Computed properties of Lu6Al2CO (P4/mmm)

This crystal was derived from Sc3AlO (Pm-3m; itself a constructed crystal) by replacing Sc by Lu, then making a 1 + 1 superlattice of O and C (001) planes (on the ordered crystal's own axes).

We optimised the atoms and lattice with plane-wave r2SCAN in VASP, keeping the symmetry. For comparison we relaxed it with PBEsol (VASP) and the machine-learned potential SevenNet-l3i5.

Computing times, on virtual CPUs of a shared AMD EPYC server
Method | k-points | One run
r2SCAN (VASP) | 8×8×4 | not given
r2SCAN (GPAW) | 8×8×4 | 13 min on 8 CPUs
PBEsol (VASP) | 8×8×4 | not given
MS2 (VASP) | 8×8×4 | not given
r2SCAN-L (VASP) | 8×8×4 | not given
SevenNet-l3i5 | n/a | under 1 s on 1 CPU
One run is the wall time to compute the 10-atom cell from scratch, at fixed geometry with those k-points, plus any analysis of its bands, orbitals and charges, which differs between methods.

The formation energy's elemental references include diamond-cubic C. The density of states is a broadened average over interpolated bands, and can be 20% or more from the value at the Fermi level itself.

The crystal is tetragonal (P4/mmm). Its primitive cell in extended XYZ format, in Å:
10
Lattice="4.6587 0 0 0 4.6587 0 0 0 9.3054" pbc="T T T"
C 2.329 2.329 2.326
O 2.329 2.329 6.979
Al 0 0 9.245
Al 0 0 4.713
Lu 0 2.329 2.326
Lu 0 2.329 6.979
Lu 2.329 0 2.326
Lu 2.329 0 6.979
Lu 2.329 2.329 0.01
Lu 2.329 2.329 4.643

At 0 K, SevenNet-l3i5 finds it unstable, with imaginary vibration in a supercell of 40 atoms (down to 68i cm⁻¹).

Formation energy (eV/atom): r2SCAN gives −1.025, PBEsol gives −0.932, SevenNet-l3i5 gives −0.947
Volume per atom (Å³): r2SCAN gives 20.20, PBEsol gives 19.68, SevenNet-l3i5 gives 20.57
Bulk modulus (GPa): PBEsol gives 96, SevenNet-l3i5 gives 98
Density of states within 0.4 eV of E_F (states/eV per atom): r2SCAN gives 0.45, PBEsol gives 0.44
Shear modulus (GPa): PBEsol gives 72, SevenNet-l3i5 gives 45
Debye temperature from elasticity (K): PBEsol gives 334, SevenNet-l3i5 gives 270

It has no band gap in r2SCAN, and the states at the Fermi level are mainly Lu d.